Relaxed structures from a DFT study of one Sn atom on free-standing monolayer 1H-WSe2 with a vacancy of one W and all its six Se neighbours

They can include metastable forms and reference structures, such as a clean host or a free molecule. Learned potentials proposed many of the starting structures, and made any amorphous part.

A slab (Se48SnW26), relaxed in r2SCAN+rVV10:
75
Lattice="14.8463 8.5715 0 -14.8463 8.5715 0 0 0 17" pbc="T T F"
Se -4.915 4.712 6.849
Se 4.914 4.711 6.849
Se -8.265 4.772 6.841
Se 8.264 4.772 6.841
Se -6.628 7.621 6.849
Se -3.287 7.594 6.849
Se -0.001 7.6 6.841
Se 3.285 7.594 6.848
Se 6.626 7.62 6.848
Se 10.048 7.646 6.85
Se -8.31 10.472 6.85
Se -4.934 10.501 6.849
Se -1.624 10.532 6.85
Se 1.622 10.532 6.849
Se 4.933 10.501 6.848
Se 8.308 10.472 6.849
Se -3.062 1.768 6.857
Se 3.06 1.767 6.857
Se -1.598 4.619 6.85
Se 1.596 4.619 6.85
Se -10.049 7.646 6.85
Se -3.202 13.451 6.851
Se 3.2 13.451 6.85
Se -0.001 13.61 6.858
Sn -0.001 0.001 8.5
W -1.387 2.725 8.501
W 1.385 2.725 8.501
W -4.846 2.798 8.5
W 4.844 2.798 8.5
W -9.944 5.741 8.5
W -6.595 5.698 8.5
W -3.263 5.655 8.5
W -0.001 5.662 8.5
W 3.261 5.655 8.5
W 6.594 5.698 8.5
W 9.943 5.741 8.5
W -11.795 8.41 8.501
W 11.793 8.41 8.501
W -8.319 8.569 8.5
W -4.95 8.572 8.501
W -1.638 8.583 8.501
W 1.637 8.583 8.5
W 4.948 8.572 8.499
W 8.317 8.569 8.5
W -6.615 11.434 8.5
W 6.614 11.434 8.499
W -3.267 11.491 8.501
W -0.001 11.549 8.501
W 3.266 11.491 8.5
W -1.668 14.581 8.501
W 1.666 14.581 8.501
Se -3.062 1.768 10.144
Se 3.06 1.768 10.144
Se -0.001 13.609 10.144
Se -1.598 4.619 10.151
Se 1.596 4.619 10.151
Se -4.916 4.712 10.151
Se 4.914 4.712 10.151
Se -8.265 4.772 10.159
Se 8.263 4.772 10.159
Se -10.049 7.645 10.151
Se -6.628 7.62 10.152
Se -3.286 7.594 10.152
Se -0.001 7.6 10.16
Se 3.285 7.594 10.151
Se 6.626 7.621 10.151
Se 10.047 7.646 10.15
Se -8.31 10.472 10.151
Se -4.935 10.501 10.152
Se -1.623 10.531 10.151
Se 1.622 10.531 10.151
Se 4.933 10.501 10.151
Se 8.308 10.472 10.15
Se -3.203 13.451 10.151
Se 3.201 13.45 10.151
